Relaxed structures from a DFT study of the Si vacancy at the C core of the basal 30° Shockley partial in SiC (P63mc)

They can include metastable forms and reference structures, such as a clean host or a free molecule. Learned potentials proposed many of the starting structures, and made any amorphous part.

The defect in the dipole's cell (C448Si447, charge -1, net moment 1 μB), relaxed in r2SCAN:
895
Lattice="19.1785 -20.1684 -0.681 18.2296 20.1684 0.7312 0 0 12.3107" pbc="T T T"
Si 20.804 -2.199 0.133
C 15.35 -0.332 0.08
Si 11.553 0.251 0.073
C 17.278 -17.958 0.194
Si 20.853 -17.336 0.197
C 20.89 -5.351 0.243
Si 19.095 -4.727 0.229
C 19.038 -2.833 0.158
C 24.427 -2.798 0.185
Si 15.458 -2.217 0.189
Si 26.205 -2.136 0.197
C 15.557 -15.437 0.287
C 20.896 -15.444 0.251
Si 19.122 -14.811 0.261
C 19.145 -12.914 0.292
C 24.502 -12.921 0.316
Si 15.587 -12.29 0.325
Si 20.929 -12.29 0.293
C 15.592 -10.405 0.325
C 20.932 -10.397 0.304
Si 17.367 -9.771 0.303
Si 22.713 -9.76 0.325
C 17.357 -7.879 0.285
C 22.703 -7.858 0.318
Si 15.575 -7.258 0.3
Si 20.914 -7.242 0.285
C 15.549 -5.374 0.272
Si 13.765 -4.749 0.311
Si 24.469 -4.694 0.279
C 13.717 -2.859 0.271
C 13.808 -12.908 0.365
C 10.259 -10.4 0.428
C 26.287 -10.396 0.386
Si 12.039 -9.783 0.376
C 12.036 -7.907 0.357
Si 10.256 -7.309 0.417
Si 26.283 -7.208 0.393
C 10.253 -5.459 0.427
C 26.279 -5.296 0.36
Si 28.071 -9.763 0.452
C 28.066 -7.85 0.479
Si 8.513 -4.799 0.502
Si 29.898 -4.697 0.545
C 8.71 -2.898 0.54
C 10.235 -2.625 0.455
C 31.677 -5.347 0.599
C 29.943 -2.8 0.606
C 3.257 -2.84 0.669
Si 5.05 -2.216 0.652
Si 31.759 -2.191 0.692
C 5.132 -0.324 0.747
Si 8.867 0.264 0.696
C 31.884 -0.297 0.839
Si 3.369 0.311 0.776
Si 35.433 0.32 0.84
Si 30.145 0.343 0.912
C 3.446 2.201 0.876
Si 7.07 2.793 0.945
C 8.859 2.158 1.008
C 30.204 2.24 1.027
Si 33.747 2.843 0.963
C 7.092 4.696 1.001
Si 5.31 5.341 0.968
Si 7.112 7.867 1.043
Si 28.48 2.968 1.143
Si 10.693 5.305 1.123
Si 32.021 5.371 1.071
C 10.689 7.222 1.126
C 28.491 4.823 1.165
Si 26.71 5.416 1.242
C 26.709 7.292 1.233
Si 12.472 7.856 1.206
Si 28.489 7.899 1.174
C 12.466 9.759 1.217
Si 24.93 10.397 1.229
C 24.936 12.277 1.224
Si 12.475 12.926 1.25
C 24.994 2.251 1.316
Si 12.495 2.773 1.341
C 12.488 4.682 1.254
C 23.18 4.751 1.323
Si 16.07 5.346 1.325
Si 21.401 5.371 1.343
C 16.051 7.246 1.283
C 21.384 7.263 1.31
Si 17.827 7.875 1.304
Si 23.154 7.895 1.286
C 17.82 9.766 1.293
C 23.152 9.774 1.268
Si 14.25 10.392 1.263
Si 19.6 10.4 1.294
C 14.257 12.294 1.284
C 19.609 12.294 1.302
Si 17.834 12.917 1.31
Si 23.169 12.912 1.271
C 17.862 14.807 1.342
C 23.192 14.795 1.302
Si 16.091 15.44 1.341
Si 21.431 15.435 1.34
Si 25.067 0.351 1.437
C 14.313 2.183 1.418
C 19.695 2.215 1.427
Si 17.903 2.834 1.424
Si 23.217 2.863 1.372
C 17.86 4.725 1.357
C 16.144 17.335 1.403
Si 17.939 17.965 1.42
C 23.335 -0.297 1.526
Si 19.787 0.319 1.531
C 18.015 19.86 1.499
C 18.037 -0.322 1.567
Si 14.38 0.286 1.577
C 19.943 -17.96 1.721
Si 18.178 -17.331 1.74
C 16.372 -2.846 1.726
C 21.721 -2.821 1.695
Si 18.128 -2.21 1.683
Si 23.493 -2.181 1.689
C 12.57 -0.364 1.665
C 18.222 -15.441 1.795
Si 16.452 -14.807 1.825
Si 21.8 -14.815 1.8
C 21.821 -12.915 1.831
Si 18.254 -12.29 1.835
C 18.26 -10.402 1.84
Si 20.038 -9.767 1.839
C 14.695 -7.888 1.848
C 20.027 -7.87 1.825
Si 18.242 -7.251 1.817
C 18.216 -5.364 1.78
C 23.577 -5.331 1.82
Si 16.427 -4.737 1.791
Si 21.775 -4.716 1.775
C 10.98 -2.877 1.796
C 27.206 -2.719 1.817
Si 12.755 -2.24 1.763
C 16.474 -12.915 1.855
Si 12.926 -12.281 1.915
Si 23.608 -12.291 1.853
C 12.93 -10.406 1.908
C 23.609 -10.392 1.871
Si 14.703 -9.776 1.868
Si 25.393 -9.755 1.916
C 25.386 -7.843 1.922
Si 12.913 -7.277 1.883
Si 23.594 -7.227 1.862
C 12.892 -5.398 1.865
Si 11.107 -4.797 1.938
Si 27.19 -4.652 1.905
Si 9.366 -9.784 1.978
C 9.365 -7.914 1.965
Si 7.597 -7.28 2.023
Si 28.966 -7.22 2.036
C 7.61 -5.406 2.047
C 28.977 -5.314 2.053
Si 5.861 -4.747 2.106
Si 7.742 -2.248 2.111
Si 29.053 -2.159 2.146
Si 32.587 -4.721 2.162
C 5.933 -2.854 2.154
C 32.639 -2.824 2.23
Si 2.375 -2.206 2.216
C 7.865 -0.355 2.224
Si 34.442 -2.2 2.269
C 2.446 -0.312 2.291
Si 0.688 0.318 2.316
Si 6.065 0.29 2.285
Si 27.633 0.547 2.349
C 34.528 -0.306 2.367
Si 32.769 0.328 2.404
Si 4.36 2.819 2.434
C 29.275 -0.293 2.457
C 6.14 2.18 2.451
C 32.85 2.218 2.497
C 4.4 4.715 2.491
Si 9.783 2.746 2.628
Si 31.096 2.859 2.568
C 9.792 4.663 2.633
C 31.128 4.746 2.616
Si 8.002 5.317 2.563
C 8.008 7.231 2.587
C 27.619 2.365 2.707
Si 29.372 5.414 2.696
C 29.378 7.289 2.705
Si 9.793 7.855 2.655
C 9.788 9.763 2.681
Si 11.571 10.397 2.747
Si 25.849 2.915 2.826
C 25.826 4.787 2.799
Si 13.388 5.326 2.794
Si 24.052 5.394 2.846
C 13.374 7.233 2.759
C 18.72 7.255 2.85
C 24.042 7.278 2.822
Si 15.153 7.865 2.81
Si 20.493 7.884 2.847
Si 25.817 7.899 2.779
C 15.146 9.761 2.807
C 20.489 9.77 2.831
C 25.816 9.77 2.761
Si 16.928 10.395 2.83
Si 22.266 10.403 2.811
C 11.571 12.305 2.774
C 16.937 12.293 2.844
C 22.275 12.292 2.812
Si 15.158 12.917 2.832
Si 20.504 12.917 2.841
C 11.598 2.137 2.897
C 22.349 2.229 2.93
Si 15.221 2.817 2.942
C 15.184 4.711 2.863
C 20.523 4.735 2.893
Si 18.74 5.359 2.888
C 15.185 14.81 2.864
C 20.53 14.804 2.871
Si 18.763 15.438 2.89
C 18.815 17.332 2.947
C 26.049 -0.247 2.99
Si 22.435 0.334 3.045
C 17.023 2.204 2.972
Si 20.568 2.846 2.951
C 15.368 -0.337 3.111
C 20.688 -0.312 3.089
Si 17.12 0.306 3.077
C 19.037 -2.833 3.236
Si 15.45 -2.224 3.241
Si 20.801 -2.198 3.211
C 17.277 -17.957 3.27
Si 20.847 -17.334 3.274
C 20.893 -15.442 3.329
Si 19.12 -14.81 3.339
C 15.553 -5.377 3.345
C 20.889 -5.352 3.321
Si 19.094 -4.727 3.307
C 13.691 -2.872 3.304
C 24.442 -2.785 3.262
Si 26.232 -2.117 3.281
Si 11.764 0.244 3.288
C 15.557 -15.437 3.364
C 13.809 -12.909 3.443
C 19.143 -12.914 3.37
C 24.501 -12.919 3.394
Si 15.587 -12.291 3.402
Si 20.928 -12.289 3.37
C 15.594 -10.408 3.401
C 20.932 -10.396 3.381
Si 17.368 -9.772 3.38
Si 22.713 -9.761 3.403
C 12.035 -7.904 3.435
C 17.359 -7.88 3.361
C 22.702 -7.859 3.396
Si 15.578 -7.262 3.376
Si 20.913 -7.242 3.363
C 26.28 -5.295 3.436
Si 13.767 -4.762 3.379
Si 24.474 -4.687 3.356
C 10.258 -10.399 3.508
C 26.288 -10.397 3.464
Si 12.038 -9.782 3.454
Si 28.071 -9.763 3.53
Si 10.253 -7.3 3.489
Si 26.284 -7.207 3.47
C 10.248 -5.436 3.496
C 28.067 -7.85 3.556
Si 8.483 -4.796 3.59
Si 29.897 -4.698 3.628
Si 10.218 -2.321 3.558
C 31.677 -5.347 3.677
C 8.477 -2.927 3.66
C 3.247 -2.842 3.736
C 29.94 -2.802 3.696
Si 5.036 -2.217 3.717
Si 31.755 -2.187 3.777
C 5.103 -0.323 3.795
Si 3.349 0.312 3.837
C 31.865 -0.293 3.936
Si 8.601 0.266 3.872
Si 35.434 0.321 3.916
Si 30.106 0.351 4.007
C 3.438 2.203 3.951
Si 7.045 2.806 4.031
Si 33.747 2.844 4.04
Si 5.305 5.346 4.046
C 8.819 2.147 4.096
C 30.207 2.238 4.111
C 7.085 4.702 4.08
Si 32.022 5.371 4.148
Si 7.113 7.865 4.121
C 10.214 -0.517 4.172
Si 28.475 2.924 4.23
C 28.487 4.798 4.246
Si 10.7 5.304 4.201
C 10.691 7.22 4.203
C 12.501 4.692 4.328
Si 26.712 5.411 4.32
C 26.71 7.289 4.311
Si 12.474 7.856 4.283
Si 28.488 7.9 4.253
C 12.467 9.759 4.294
C 23.151 9.775 4.345
Si 14.251 10.392 4.34
Si 24.929 10.398 4.307
C 24.935 12.278 4.302
Si 12.475 12.926 4.328
Si 23.168 12.912 4.347
C 24.993 2.26 4.391
Si 12.531 2.794 4.421
Si 23.217 2.864 4.447
C 17.86 4.724 4.434
C 23.179 4.751 4.4
Si 16.07 5.346 4.402
Si 21.4 5.371 4.42
C 16.051 7.246 4.36
C 21.383 7.263 4.388
Si 17.827 7.875 4.382
Si 23.153 7.895 4.363
C 17.82 9.766 4.371
Si 19.6 10.4 4.371
C 14.257 12.294 4.361
C 19.61 12.294 4.379
Si 17.835 12.917 4.388
C 17.862 14.806 4.419
C 23.188 14.795 4.374
Si 16.091 15.44 4.418
Si 21.426 15.435 4.414
Si 25.105 0.368 4.498
C 14.352 2.192 4.492
C 19.695 2.214 4.505
Si 17.905 2.832 4.501
C 16.145 17.335 4.479
Si 17.938 17.965 4.496
C 18.028 -0.32 4.644
C 23.353 -0.289 4.587
Si 19.782 0.318 4.609
C 18.015 19.86 4.573
C 12.839 -0.369 4.734
Si 14.524 0.295 4.653
C 19.94 -17.959 4.799
Si 18.176 -17.33 4.818
C 16.359 -2.844 4.798
C 21.722 -2.818 4.771
Si 18.121 -2.209 4.757
Si 23.496 -2.173 4.762
C 18.22 -15.44 4.873
Si 16.451 -14.807 4.903
Si 21.795 -14.81 4.878
C 16.473 -12.915 4.934
C 21.819 -12.911 4.908
Si 18.254 -12.29 4.914
Si 23.608 -12.291 4.931
C 18.259 -10.402 4.918
C 23.609 -10.392 4.949
Si 14.708 -9.781 4.946
Si 20.037 -9.766 4.917
C 14.706 -7.899 4.925
C 20.026 -7.87 4.903
Si 18.241 -7.251 4.895
Si 23.594 -7.227 4.938
C 12.925 -5.428 4.944
C 18.214 -5.363 4.857
C 23.577 -5.331 4.894
Si 16.424 -4.737 4.868
Si 21.775 -4.714 4.852
C 27.197 -2.729 4.899
Si 12.859 -2.263 4.871
Si 12.926 -12.279 4.993
C 12.93 -10.404 4.986
Si 25.393 -9.755 4.993
C 9.366 -7.903 5.044
C 25.386 -7.842 4.999
Si 12.929 -7.292 4.962
Si 11.153 -4.845 5.015
Si 27.188 -4.655 4.983
C 11.16 -3.016 4.991
Si 9.367 -9.778 5.056
Si 7.594 -7.279 5.105
Si 28.966 -7.222 5.113
C 7.597 -5.409 5.131
C 28.974 -5.318 5.131
Si 5.84 -4.753 5.188
Si 32.59 -4.722 5.239
Si 7.616 -2.245 5.21
Si 29.024 -2.147 5.225
C 5.856 -2.868 5.25
C 32.646 -2.826 5.306
Si 2.373 -2.206 5.294
Si 34.446 -2.2 5.346
C 7.624 -0.354 5.321
C 2.442 -0.311 5.368
C 34.538 -0.306 5.443
Si 0.685 0.318 5.394
Si 5.94 0.304 5.381
C 29.163 -0.263 5.518
Si 32.782 0.33 5.473
C 6.106 2.192 5.53
Si 4.342 2.833 5.514
C 32.854 2.219 5.575
Si 31.101 2.861 5.642
C 4.392 4.724 5.569
Si 8.007 5.313 5.641
Si 9.802 2.737 5.694
C 9.799 4.658 5.706
C 31.13 4.748 5.693
C 8.01 7.229 5.665
Si 9.794 7.855 5.732
C 27.59 2.369 5.78
Si 29.374 5.416 5.765
C 13.375 7.235 5.837
C 29.379 7.291 5.78
C 9.788 9.762 5.758
C 25.817 9.773 5.838
Si 11.571 10.396 5.824
C 10.253 -0.527 5.915
Si 25.834 2.926 5.901
C 15.188 4.715 5.945
C 25.82 4.794 5.879
Si 13.392 5.33 5.876
Si 24.048 5.398 5.924
C 18.72 7.254 5.928
C 24.041 7.281 5.9
Si 15.154 7.866 5.888
Si 20.493 7.884 5.925
Si 25.818 7.9 5.856
C 15.146 9.761 5.885
C 20.489 9.771 5.909
Si 16.929 10.395 5.908
Si 22.266 10.403 5.889
C 11.571 12.305 5.851
C 16.938 12.293 5.922
C 22.275 12.292 5.89
Si 15.159 12.917 5.91
Si 20.504 12.918 5.919
C 15.187 14.809 5.942
C 20.529 14.804 5.949
C 25.943 -0.285 6.047
C 11.64 2.155 5.952
C 22.352 2.228 6.008
Si 15.231 2.823 6.026
Si 20.568 2.844 6.03
C 20.523 4.734 5.971
Si 18.74 5.358 5.967
Si 18.762 15.438 5.968
C 18.813 17.332 6.024
Si 22.443 0.334 6.114
Si 27.588 0.551 6.143
C 17.032 2.207 6.054
C 15.403 -0.33 6.226
C 20.69 -0.311 6.166
Si 11.877 0.259 6.196
Si 17.139 0.311 6.178
C 17.278 -17.958 6.35
C 19.029 -2.831 6.314
C 24.426 -2.798 6.341
Si 15.477 -2.218 6.342
Si 20.799 -2.198 6.289
Si 20.842 -17.33 6.353
C 15.557 -15.437 6.443
C 20.89 -15.439 6.407
Si 19.118 -14.808 6.417
C 19.142 -12.912 6.448
Si 20.927 -12.288 6.449
C 17.361 -7.881 6.44
Si 20.913 -7.241 6.44
C 15.559 -5.379 6.426
C 20.888 -5.35 6.398
Si 19.091 -4.726 6.385
Si 24.468 -4.693 6.434
C 13.737 -2.871 6.422
Si 26.204 -2.136 6.353
C 13.808 -12.908 6.522
C 24.503 -12.922 6.471
Si 15.587 -12.291 6.482
C 15.594 -10.408 6.482
C 20.931 -10.395 6.46
C 26.288 -10.397 6.541
Si 12.038 -9.779 6.533
Si 17.369 -9.772 6.459
Si 22.713 -9.759 6.48
C 12.035 -7.901 6.513
C 22.702 -7.857 6.474
Si 15.581 -7.262 6.455
Si 26.283 -7.207 6.549
C 26.278 -5.295 6.515
Si 13.778 -4.761 6.466
Si 10.261 -2.329 6.507
C 10.259 -10.397 6.586
Si 28.071 -9.763 6.607
C 28.066 -7.85 6.634
Si 10.255 -7.291 6.573
C 10.253 -5.426 6.575
Si 8.488 -4.782 6.658
Si 29.898 -4.697 6.701
C 8.493 -2.905 6.701
C 31.678 -5.347 6.754
C 3.229 -2.844 6.825
C 29.944 -2.8 6.761
Si 5.005 -2.216 6.811
Si 31.76 -2.191 6.848
Si 8.679 0.232 6.797
C 5.055 -0.323 6.902
Si 3.325 0.316 6.933
C 31.885 -0.297 6.995
Si 35.435 0.32 6.997
C 3.428 2.208 7.032
Si 30.146 0.343 7.067
Si 7.058 2.785 7.099
Si 33.747 2.843 7.119
Si 5.309 5.34 7.123
C 8.851 2.115 7.152
C 30.205 2.24 7.182
C 7.094 4.689 7.154
Si 32.021 5.371 7.227
Si 7.114 7.865 7.198
Si 28.48 2.968 7.299
C 28.491 4.823 7.32
Si 10.7 5.303 7.278
C 10.691 7.221 7.28
Si 28.489 7.9 7.33
C 12.501 4.696 7.407
Si 26.71 5.417 7.397
C 16.051 7.247 7.439
C 26.709 7.293 7.389
Si 12.473 7.856 7.361
Si 23.153 7.896 7.441
C 12.467 9.759 7.372
C 17.821 9.766 7.449
C 23.151 9.775 7.423
Si 14.251 10.392 7.418
Si 19.6 10.4 7.45
Si 24.929 10.398 7.386
C 14.257 12.294 7.439
C 24.934 12.278 7.382
Si 12.476 12.926 7.405
Si 23.166 12.91 7.428
C 24.993 2.251 7.472
Si 12.529 2.797 7.5
Si 23.216 2.863 7.528
C 17.86 4.725 7.515
C 23.179 4.751 7.479
Si 16.07 5.348 7.484
Si 21.4 5.371 7.499
C 21.383 7.263 7.466
Si 17.827 7.875 7.46
C 19.611 12.295 7.458
Si 17.835 12.917 7.466
C 17.864 14.807 7.498
C 23.182 14.791 7.459
Si 16.092 15.44 7.497
Si 21.422 15.433 7.496
Si 25.066 0.351 7.593
C 14.345 2.193 7.569
C 19.696 2.215 7.585
Si 17.905 2.834 7.584
C 16.146 17.335 7.559
Si 17.942 17.965 7.578
C 18.035 -0.32 7.737
C 23.333 -0.297 7.682
Si 14.465 0.296 7.734
Si 19.786 0.319 7.694
C 18.019 19.86 7.657
Si 18.123 -2.208 7.847
Si 23.491 -2.181 7.844
C 12.727 -0.351 7.798
C 19.942 -17.959 7.88
Si 18.177 -17.33 7.898
C 18.214 -5.362 7.938
Si 21.773 -4.715 7.931
C 16.362 -2.842 7.898
C 21.718 -2.82 7.85
C 18.221 -15.44 7.951
Si 16.452 -14.807 7.982
Si 21.797 -14.812 7.955
C 16.474 -12.915 8.012
C 21.82 -12.912 7.985
Si 18.254 -12.29 7.992
Si 23.608 -12.291 8.008
C 18.26 -10.402 7.997
C 23.609 -10.392 8.026
Si 14.704 -9.775 8.024
Si 20.037 -9.766 7.996
C 14.698 -7.889 8.003
C 20.026 -7.869 7.981
Si 12.919 -7.273 8.04
Si 18.241 -7.25 7.973
Si 23.594 -7.227 8.017
C 12.905 -5.398 8.023
C 23.576 -5.331 7.975
Si 16.425 -4.735 7.952
C 27.206 -2.719 7.972
Si 12.823 -2.236 7.957
Si 12.926 -12.278 8.071
C 12.929 -10.402 8.064
Si 9.368 -9.774 8.134
Si 25.393 -9.755 8.07
C 9.368 -7.899 8.123
C 25.385 -7.842 8.076
Si 11.131 -4.777 8.094
Si 27.19 -4.652 8.06
C 11.098 -2.901 8.102
Si 7.596 -7.274 8.181
Si 28.966 -7.22 8.191
C 7.604 -5.402 8.204
C 28.977 -5.314 8.208
Si 5.849 -4.746 8.264
Si 32.588 -4.721 8.317
C 5.881 -2.859 8.321
Si 7.661 -2.236 8.277
Si 29.054 -2.159 8.301
C 7.734 -0.351 8.348
C 32.641 -2.823 8.386
Si 2.376 -2.207 8.384
Si 34.443 -2.2 8.425
Si 6.004 0.295 8.431
C 2.445 -0.312 8.466
C 34.53 -0.306 8.525
Si 0.688 0.318 8.482
Si 27.633 0.547 8.504
C 29.275 -0.293 8.612
Si 32.77 0.328 8.56
C 6.121 2.186 8.602
Si 4.352 2.826 8.588
C 4.396 4.72 8.645
C 32.851 2.218 8.653
Si 31.096 2.858 8.723
Si 8.007 5.313 8.716
C 8.009 7.229 8.742
Si 9.798 2.726 8.769
C 9.795 4.657 8.779
C 31.128 4.746 8.771
Si 9.793 7.856 8.809
C 9.788 9.763 8.836
C 27.618 2.366 8.862
Si 29.372 5.414 8.851
C 13.374 7.235 8.916
C 29.379 7.29 8.86
Si 25.819 7.902 8.934
C 25.818 9.775 8.916
Si 11.571 10.396 8.902
C 11.571 12.305 8.929
C 11.627 2.164 9.027
Si 25.849 2.915 8.981
C 15.184 4.713 9.024
C 20.523 4.735 9.05
C 25.826 4.788 8.955
Si 13.388 5.329 8.956
Si 18.739 5.359 9.046
Si 24.052 5.395 9.001
C 18.72 7.255 9.006
C 24.043 7.28 8.978
Si 15.153 7.866 8.967
Si 20.493 7.884 9.003
C 15.146 9.761 8.963
C 20.489 9.771 8.987
Si 16.928 10.395 8.986
Si 22.266 10.404 8.968
C 16.937 12.293 9
C 22.275 12.292 8.971
Si 15.158 12.917 8.988
Si 20.504 12.918 8.999
C 15.186 14.81 9.02
C 20.53 14.804 9.032
Si 18.764 15.438 9.049
C 26.049 -0.248 9.145
C 17.022 2.204 9.134
C 22.349 2.229 9.087
Si 15.22 2.818 9.108
Si 20.567 2.846 9.109
C 18.816 17.332 9.109
C 20.686 -0.311 9.25
Si 22.434 0.334 9.203
C 15.353 -0.331 9.309
Si 11.786 0.265 9.318
Si 17.111 0.308 9.258
C 17.278 -17.958 9.427
Si 20.853 -17.336 9.431
C 19.035 -2.832 9.396
C 24.442 -2.785 9.417
Si 15.443 -2.218 9.433
Si 20.8 -2.198 9.369
Si 26.232 -2.117 9.436
C 15.558 -15.437 9.52
C 20.896 -15.443 9.484
Si 19.121 -14.811 9.495
C 19.144 -12.914 9.526
C 24.501 -12.919 9.549
Si 20.928 -12.289 9.526
C 20.932 -10.397 9.537
Si 17.367 -9.771 9.536
C 17.357 -7.878 9.518
Si 15.575 -7.257 9.533
Si 20.913 -7.242 9.519
C 15.548 -5.372 9.506
C 20.888 -5.351 9.478
Si 13.76 -4.748 9.548
Si 19.093 -4.726 9.465
Si 24.474 -4.687 9.511
C 13.681 -2.857 9.525
C 13.809 -12.908 9.598
Si 15.587 -12.289 9.559
C 15.593 -10.405 9.558
C 26.287 -10.396 9.618
Si 12.038 -9.776 9.61
Si 22.713 -9.761 9.558
C 12.034 -7.895 9.591
C 22.702 -7.859 9.552
Si 10.258 -7.278 9.649
Si 26.284 -7.207 9.625
C 26.281 -5.295 9.591
C 10.231 -0.482 9.603
C 10.259 -10.396 9.662
Si 28.071 -9.763 9.685
C 28.067 -7.849 9.711
C 10.257 -5.405 9.656
Si 8.489 -4.776 9.736
Si 10.223 -2.26 9.714
C 31.677 -5.347 9.832
Si 29.897 -4.698 9.783
C 8.486 -2.911 9.783
C 3.259 -2.84 9.909
C 29.94 -2.801 9.851
Si 5.056 -2.218 9.898
Si 31.755 -2.187 9.932
Si 8.681 0.262 9.928
C 5.137 -0.325 9.987
Si 3.371 0.31 10.014
C 31.865 -0.293 10.091
Si 35.435 0.321 10.075
C 3.445 2.201 10.11
Si 30.105 0.351 10.162
C 8.83 2.153 10.234
Si 7.057 2.802 10.173
Si 33.747 2.844 10.196
C 7.086 4.702 10.231
Si 5.307 5.344 10.199
C 30.207 2.238 10.266
Si 32.022 5.371 10.303
Si 7.112 7.867 10.274
Si 28.475 2.924 10.385
C 28.487 4.798 10.401
Si 10.696 5.307 10.351
C 10.69 7.224 10.356
Si 12.472 7.856 10.439
Si 28.489 7.902 10.407
C 24.994 2.26 10.546
C 12.494 4.693 10.487
Si 26.712 5.412 10.475
C 16.05 7.245 10.518
C 21.384 7.264 10.543
C 26.711 7.29 10.466
Si 17.826 7.875 10.538
Si 23.154 7.896 10.518
C 12.466 9.759 10.45
C 17.82 9.766 10.527
C 23.152 9.775 10.501
Si 14.251 10.392 10.496
Si 19.6 10.4 10.527
Si 24.93 10.399 10.462
C 14.257 12.294 10.517
C 19.61 12.294 10.536
C 24.936 12.28 10.459
Si 12.475 12.926 10.483
Si 17.835 12.917 10.544
Si 23.169 12.914 10.506
C 23.193 14.797 10.539
Si 12.511 2.788 10.574
Si 23.218 2.864 10.603
C 17.858 4.724 10.592
C 23.179 4.752 10.555
Si 16.068 5.346 10.561
Si 21.401 5.372 10.575
C 17.863 14.807 10.577
Si 16.091 15.44 10.575
Si 21.431 15.436 10.576
C 16.146 17.335 10.637
C 23.355 -0.289 10.742
Si 25.106 0.369 10.653
C 14.328 2.189 10.653
C 19.692 2.214 10.664
Si 17.9 2.832 10.662
Si 17.94 17.965 10.656
C 18.017 19.859 10.737
C 18.02 -0.32 10.813
Si 14.427 0.291 10.843
Si 19.777 0.319 10.771
C 21.725 -2.818 10.925
Si 18.122 -2.208 10.92
Si 23.497 -2.173 10.917
C 12.685 -0.348 10.93
C 19.946 -17.961 10.957
Si 18.179 -17.332 10.975
C 18.222 -15.442 11.029
Si 21.801 -14.815 11.033
C 18.212 -5.362 11.015
C 23.578 -5.332 11.05
Si 16.422 -4.734 11.028
Si 21.777 -4.714 11.008
C 16.363 -2.841 10.969
Si 16.452 -14.808 11.059
C 16.474 -12.915 11.089
C 21.821 -12.914 11.063
Si 12.926 -12.279 11.147
Si 18.254 -12.29 11.069
Si 23.609 -12.291 11.086
C 12.93 -10.403 11.14
C 18.259 -10.402 11.074
C 23.61 -10.392 11.104
Si 14.704 -9.774 11.101
Si 20.037 -9.766 11.073
Si 25.394 -9.755 11.148
C 14.696 -7.888 11.081
C 20.025 -7.87 11.059
Si 12.916 -7.273 11.119
Si 18.24 -7.25 11.051
Si 23.595 -7.227 11.093
C 12.898 -5.396 11.105
Si 27.188 -4.655 11.138
C 27.197 -2.729 11.053
Si 12.766 -2.226 11.09
Si 9.368 -9.778 11.208
C 9.369 -7.904 11.195
C 25.386 -7.842 11.154
Si 11.116 -4.79 11.205
Si 7.599 -7.278 11.258
Si 28.966 -7.222 11.269
C 7.612 -5.406 11.283
C 28.974 -5.318 11.287
Si 5.864 -4.746 11.347
Si 32.589 -4.722 11.394
C 5.937 -2.857 11.425
C 10.998 -2.909 11.379
Si 7.741 -2.239 11.374
Si 29.024 -2.147 11.38
C 32.644 -2.827 11.461
Si 2.382 -2.207 11.457
Si 34.444 -2.2 11.501
C 7.824 -0.354 11.495
C 2.459 -0.312 11.536
Si 6.065 0.291 11.549
C 34.536 -0.306 11.599
Si 0.695 0.317 11.555
Si 32.781 0.33 11.629
C 29.163 -0.263 11.673
C 6.14 2.184 11.685
C 32.854 2.219 11.73
Si 4.364 2.821 11.668
C 4.401 4.717 11.723
Si 9.78 2.773 11.838
Si 31.1 2.861 11.797
C 31.13 4.748 11.848
Si 7.999 5.323 11.793
C 8.005 7.235 11.82
C 27.59 2.369 11.935
C 9.787 4.681 11.857
Si 29.374 5.416 11.92
C 29.379 7.291 11.934
Si 9.792 7.855 11.887
C 9.787 9.763 11.914
C 25.821 4.794 12.034
Si 13.383 5.324 12.034
C 13.372 7.232 11.995
Si 15.151 7.865 12.044
Si 25.818 7.901 12.011
C 15.145 9.761 12.041
C 25.818 9.773 11.993
Si 11.571 10.396 11.98
Si 22.266 10.404 12.045
C 11.571 12.305 12.007
C 22.276 12.292 12.047
C 11.584 2.167 12.103
Si 25.835 2.926 12.056
C 15.18 4.71 12.102
C 20.524 4.735 12.126
Si 18.741 5.359 12.122
Si 24.049 5.398 12.079
C 18.721 7.255 12.083
C 24.042 7.281 12.055
Si 20.493 7.884 12.08
C 20.489 9.771 12.064
Si 16.928 10.395 12.063
C 16.937 12.292 12.078
Si 15.158 12.917 12.066
Si 20.505 12.918 12.075
C 15.186 14.809 12.098
C 20.532 14.805 12.108
Si 18.765 15.439 12.125
C 25.944 -0.285 12.202
C 17.016 2.205 12.212
C 22.353 2.229 12.163
Si 15.211 2.815 12.184
Si 20.569 2.845 12.185
C 18.819 17.333 12.184
C 20.695 -0.311 12.32
Si 17.106 0.31 12.337
Si 22.446 0.335 12.269
Si 27.588 0.551 12.298
